Crystal record: TiGaPt10P2 (I4/mmm)

This crystal was derived from TiPt5P (P4/mmm; itself a constructed crystal) by replacing 50% of the Ti by Al in an ordered pattern, then replacing Al by Ga.

Method
VASP relaxed the cell in r2SCAN, with PBE PAW potentials (P, Ti_sv, Ga_d, Pt), a 450 eV cutoff, Gaussian smearing of 0.1 eV. A copy was also relaxed with the machine-learned potential PET-MAD-S 1.6 and optPBE-vdW (VASP).

Computing times, on virtual CPUs of a shared Intel Xeon server
Method | k-points | One run
r2SCAN (VASP) | 6×6×6 | 3.2 min on 6 CPUs
optPBE-vdW (VASP) | 6×6×6 | 3.7 min on 2 CPUs
PET-MAD-S 1.6 | n/a | under 1 s on 1 CPU
One run is the wall time to compute the 14-atom cell from scratch, at fixed geometry with those k-points, plus any analysis of its bands, orbitals and charges, which differs between methods.

The formation energy's elemental references include orthorhombic P. optPBE-vdW is a nonlocal van der Waals functional whose exchange was fitted to molecular dimers. The density of states is a broadened average over interpolated bands, and can be 20% or more from the value at the Fermi level itself.

Structure
The crystal is tetragonal (I4/mmm). Its primitive cell in POSCAR format:
TiGaPt10P2
1.0
3.9333 -3.9333 0
3.9333 3.9333 0
-3.9333 0 6.8617
P Ga Ti Pt
2 1 1 10
Direct
0.25 0.75 0.5
0.75 0.25 0.5
0 0 0
0.5 0.5 0
0 0.5 0
0.5 0 0
0.3965 0.8924 0.2889
0.8924 0.3965 0.2889
0.6035 0.1076 0.7111
0.1076 0.6035 0.7111
0.8924 0.8924 0.2889
0.3965 0.3965 0.2889
0.1076 0.1076 0.7111
0.6035 0.6035 0.7111

Stability
At 0 K, PET-MAD-S 1.6 finds no imaginary vibration in a supercell of 56 atoms.

Properties
Property | Method and value
Formation energy (eV/atom) | r2SCAN gives −0.609, PET-MAD-S 1.6 gives −0.610, optPBE-vdW gives −0.517
Volume per atom (Å³) | r2SCAN gives 15.17, PET-MAD-S 1.6 gives 15.19, optPBE-vdW gives 15.73
Bulk modulus (GPa) | PET-MAD-S 1.6 gives 200
Density of states within 0.4 eV of E_F (states/eV per atom) | r2SCAN gives 0.41, optPBE-vdW gives 0.47

It has no band gap in r2SCAN, and the states at the Fermi level are mainly Pt d and Ti d.